Relaxed structures: Fm-3m NaBr(100) on I-42d MgSiAs2(101)

4 cells of NaBr(100) on 2 of MgSiAs2(101), with [001] along [010]; the film is strained by +3.5% and +0.2% in the plane and −0.5% along its normal. The learned potential PET-MAD placed the film on the substrate, for up to three pairs of terminations. DFT then relaxed up to 6 Å on each side of the interface, with the rest of the substrate held and the rest of the film rigid, and the same atoms of each slab alone.

The interface (40 As, 28 Br, 20 Mg, 28 Na and 20 Si atoms), relaxed in r2SCAN+rVV10:
136
Lattice="5.9008 0 0 0 12.1927 0 0 0 60.48" pbc="T T F"
As 1.973 11.892 7.386
Mg 0.703 9.879 8.226
Mg 0.472 1.369 8.661
As 1.628 3.747 8.968
As 4.248 9.484 9.159
Si 2.984 11.473 9.427
As 1.258 7.453 9.922
Si 0.31 5.349 9.997
As 4.251 1.155 10.187
Si 3 3.054 10.781
Si 5.794 9.175 10.905
As 4.375 4.934 11.296
As 1.496 10.916 11.263
Mg 2.864 6.967 12
Mg 0.037 0.71 12.146
As 1.713 2.647 12.738
As 4.6 8.711 12.835
Mg 0 4.532 13.411
Mg 2.95 10.628 13.411
As 4.426 0.419 14.242
As 1.475 6.516 14.242
Si 2.95 2.197 14.702
Si 0 8.294 14.702
As 4.213 4.079 15.347
As 1.262 10.175 15.347
Si 2.95 5.96 15.992
Si 0 12.056 15.992
As 1.475 1.641 16.452
As 4.426 7.738 16.452
Mg 0 3.625 17.283
Mg 2.95 9.722 17.283
As 1.688 5.507 17.929
As 4.638 11.603 17.929
Mg 2.95 1.291 18.574
Mg 0 7.388 18.574
As 4.426 3.275 19.406
As 1.475 9.372 19.406
Si 2.95 5.053 19.865
Si 0 11.15 19.865
As 1.262 0.838 20.511
As 4.213 6.934 20.511
Si 0 2.719 21.156
Si 2.95 8.815 21.156
As 1.475 4.497 21.616
As 4.426 10.594 21.616
Mg 2.95 0.385 22.447
Mg 0 6.481 22.447
As 4.638 2.266 23.093
As 1.688 8.362 23.093
Mg 2.95 4.147 23.738
Mg 0 10.243 23.738
As 1.475 0.035 24.57
As 4.426 6.131 24.57
Si 0 1.813 25.029
Si 2.95 7.909 25.029
As 1.262 3.694 25.675
As 4.213 9.79 25.675
Si 0 5.575 26.32
Si 2.95 11.671 26.32
As 4.426 1.257 26.779
As 1.475 7.353 26.779
Mg 2.95 3.241 27.611
Mg 0 9.337 27.611
As 1.687 11.232 28.242
As 4.638 5.133 28.264
Mg 2.942 7.02 28.911
Mg 5.806 0.773 28.996
As 1.365 2.848 29.699
As 4.39 9.027 29.671
Si 0.013 4.741 30.199
Si 2.89 10.778 30.212
Si 3.235 2.375 30.909
As 1.269 6.592 30.888
As 4.228 0.347 31.112
Si 5.849 8.521 31.453
As 1.252 10.458 31.873
As 4.556 3.951 31.962
Mg 3.183 6.077 32.574
As 4.772 7.874 33.361
Mg 2.929 9.621 33.633
Na 0.16 5.219 34.579
Na 0.658 11.706 35.212
Br 3.673 11.674 35.224
Na 3.515 2.405 35.29
Br 3.076 5.302 35.294
Br 0.554 2.406 35.357
Br 1.45 8.845 35.699
Na 4.423 7.966 36.066
Br 0.448 5.695 38.244
Br 3.528 2.531 38.331
Na 0.574 2.589 38.293
Br 0.641 11.742 38.343
Na 3.59 11.704 38.329
Na 3.394 5.479 38.415
Na 0.854 8.756 38.522
Br 3.773 8.687 38.591
Br 0.625 2.577 41.34
Na 3.575 2.577 41.34
Na 0.625 5.625 41.34
Br 3.575 5.625 41.34
Br 0.625 8.674 41.34
Na 3.575 8.674 41.34
Na 0.625 11.722 41.34
Br 3.575 11.722 41.34
Na 0.625 2.577 44.271
Br 3.575 2.577 44.271
Br 0.625 5.625 44.271
Na 3.575 5.625 44.271
Na 0.625 8.674 44.271
Br 3.575 8.674 44.271
Br 0.625 11.722 44.271
Na 3.575 11.722 44.271
Br 0.625 2.577 47.202
Na 3.575 2.577 47.202
Na 0.625 5.625 47.202
Br 3.575 5.625 47.202
Br 0.625 8.674 47.202
Na 3.575 8.674 47.202
Na 0.625 11.722 47.202
Br 3.575 11.722 47.202
Br 3.578 2.575 50.119
Br 0.628 5.623 50.119
Br 3.578 8.671 50.119
Br 0.628 11.72 50.119
Na 0.637 2.583 50.154
Na 3.587 5.632 50.154
Na 0.637 8.68 50.154
Na 3.587 11.728 50.154
Na 3.58 2.577 53
Na 0.63 5.625 53
Na 3.58 8.674 53
Na 0.63 11.722 53
Br 0.629 2.574 53.124
Br 3.579 5.622 53.124
Br 0.629 8.67 53.124
Br 3.579 11.718 53.124

The strained slab of Fm-3m NaBr(100) alone (28 Br and 28 Na atoms), relaxed in r2SCAN+rVV10:
56
Lattice="5.9008 0 0 0 12.1927 0 0 0 30.72" pbc="T T F"
Br 2.905 1.796 6.511
Br 5.858 4.847 6.513
Br 2.909 7.887 6.509
Br 5.854 10.937 6.511
Na 5.856 1.792 6.636
Na 2.906 4.848 6.636
Na 5.86 7.892 6.634
Na 2.906 10.943 6.633
Na 2.908 1.792 9.47
Br 5.848 1.794 9.51
Br 2.906 4.844 9.512
Na 5.857 4.849 9.472
Na 2.914 7.893 9.468
Br 5.862 7.896 9.512
Br 2.892 10.935 9.507
Na 5.853 10.941 9.474
Br 2.895 1.798 12.427
Na 5.845 1.798 12.427
Na 2.895 4.846 12.427
Br 5.845 4.846 12.427
Br 2.895 7.894 12.427
Na 5.845 7.894 12.427
Na 2.895 10.942 12.427
Br 5.845 10.942 12.427
Na 2.895 1.798 15.358
Br 5.845 1.798 15.358
Br 2.895 4.846 15.358
Na 5.845 4.846 15.358
Na 2.895 7.894 15.358
Br 5.845 7.894 15.358
Br 2.895 10.942 15.358
Na 5.845 10.942 15.358
Br 2.895 1.798 18.289
Na 5.845 1.798 18.289
Na 2.895 4.846 18.289
Br 5.845 4.846 18.289
Br 2.895 7.894 18.289
Na 5.845 7.894 18.289
Na 2.895 10.942 18.289
Br 5.845 10.942 18.289
Na 2.907 1.804 21.242
Br 5.848 1.796 21.206
Br 2.898 4.844 21.206
Na 5.858 4.852 21.242
Na 2.907 7.9 21.242
Br 5.848 7.892 21.206
Br 2.898 10.94 21.206
Na 5.858 10.948 21.242
Na 5.851 1.798 24.088
Na 2.9 4.846 24.088
Na 5.851 7.894 24.088
Na 2.9 10.942 24.088
Br 2.899 1.794 24.211
Br 5.85 4.842 24.211
Br 2.899 7.891 24.211
Br 5.85 10.939 24.211

The interface (40 As, 28 Br, 20 Mg, 28 Na and 20 Si atoms), relaxed in r2SCAN+rVV10:
136
Lattice="5.9008 0 0 0 12.1927 0 0 0 60.48" pbc="T T F"
As 3.879 5.137 7.623
Mg 3.267 7.622 8.442
As 4.473 9.982 8.62
Mg 0.896 1.239 8.71
As 1.822 3.892 8.749
Si 2.836 11.668 9.212
Si 5.691 5.374 9.273
As 1.031 7.398 9.757
As 4.349 1.261 9.934
Si 5.776 9.337 10.519
Si 3.106 3.167 10.664
As 1.506 10.967 11.095
As 4.457 4.982 11.219
Mg 2.785 6.966 11.83
Mg 0.028 0.725 11.974
As 1.72 2.644 12.523
As 4.617 8.751 12.531
Mg 0 4.532 13.214
Mg 2.95 10.628 13.214
As 4.426 0.419 14.046
As 1.475 6.516 14.046
Si 2.95 2.197 14.505
Si 0 8.294 14.505
As 4.213 4.079 15.151
As 1.262 10.175 15.151
Si 2.95 5.96 15.796
Si 0 12.056 15.796
As 1.475 1.641 16.255
As 4.426 7.738 16.255
Mg 0 3.625 17.087
Mg 2.95 9.722 17.087
As 1.688 5.507 17.732
As 4.638 11.603 17.732
Mg 2.95 1.291 18.378
Mg 0 7.388 18.378
As 4.426 3.275 19.21
As 1.475 9.372 19.21
Si 2.95 5.053 19.669
Si 0 11.15 19.669
As 1.262 0.838 20.314
As 4.213 6.934 20.314
Si 0 2.719 20.96
Si 2.95 8.815 20.96
As 1.475 4.497 21.419
As 4.426 10.594 21.419
Mg 2.95 0.385 22.251
Mg 0 6.481 22.251
As 4.638 2.266 22.896
As 1.688 8.362 22.896
Mg 2.95 4.147 23.542
Mg 0 10.243 23.542
As 1.475 0.035 24.373
As 4.426 6.131 24.373
Si 0 1.813 24.833
Si 2.95 7.909 24.833
As 1.262 3.694 25.478
As 4.213 9.79 25.478
Si 0 5.575 26.124
Si 2.95 11.671 26.124
As 4.426 1.257 26.583
As 1.475 7.353 26.583
Mg 2.95 3.241 27.414
Mg 0 9.337 27.414
As 4.66 5.125 28.126
As 1.627 11.252 28.059
Mg 5.755 0.874 28.826
Mg 2.86 6.937 28.756
As 1.482 2.871 29.384
As 4.397 8.938 29.469
Si 0.063 4.6 30.048
Si 2.844 10.629 29.973
As 4.013 0.287 30.832
As 1.262 6.51 30.838
Si 2.745 2.273 31.252
Si 5.676 8.317 31.41
As 1.477 10.008 31.824
As 4.711 3.723 31.931
Mg 3.145 7.955 32.28
Mg 0.069 12.127 32.546
As 0.868 2.453 32.816
Na 2.844 4.566 34.81
Br 2.858 7.81 34.923
Na 5.807 7.853 34.97
Br 5.717 11.036 35.016
Na 2.78 10.955 35.063
Br 3.083 1.66 35.326
Br 5.81 5.027 35.386
Na 0.041 2.107 35.511
Br 5.835 8.002 38.041
Br 2.865 10.874 38.047
Br 2.887 4.856 38.126
Na 2.886 7.836 38.113
Na 5.814 10.967 38.135
Na 2.943 1.815 38.181
Na 5.838 4.938 38.19
Br 5.894 1.768 38.257
Br 2.894 1.807 41.075
Na 5.845 1.807 41.075
Na 2.894 4.855 41.075
Br 5.845 4.855 41.075
Br 2.894 7.903 41.075
Na 5.845 7.903 41.075
Na 2.894 10.951 41.075
Br 5.845 10.951 41.075
Na 2.894 1.807 44.006
Br 5.845 1.807 44.006
Br 2.894 4.855 44.006
Na 5.845 4.855 44.006
Na 2.894 7.903 44.006
Br 5.845 7.903 44.006
Br 2.894 10.951 44.006
Na 5.845 10.951 44.006
Br 2.894 1.807 46.937
Na 5.845 1.807 46.937
Na 2.894 4.855 46.937
Br 5.845 4.855 46.937
Br 2.894 7.903 46.937
Na 5.845 7.903 46.937
Na 2.894 10.951 46.937
Br 5.845 10.951 46.937
Na 2.907 1.813 49.89
Br 5.848 1.805 49.854
Br 2.897 4.853 49.854
Na 5.857 4.861 49.89
Na 2.907 7.909 49.89
Br 5.848 7.901 49.854
Br 2.897 10.949 49.854
Na 5.857 10.957 49.89
Na 5.85 1.807 52.736
Na 2.899 4.855 52.736
Na 5.85 7.903 52.736
Na 2.899 10.951 52.736
Br 2.899 1.803 52.859
Br 5.849 4.851 52.859
Br 2.899 7.9 52.859
Br 5.849 10.948 52.859
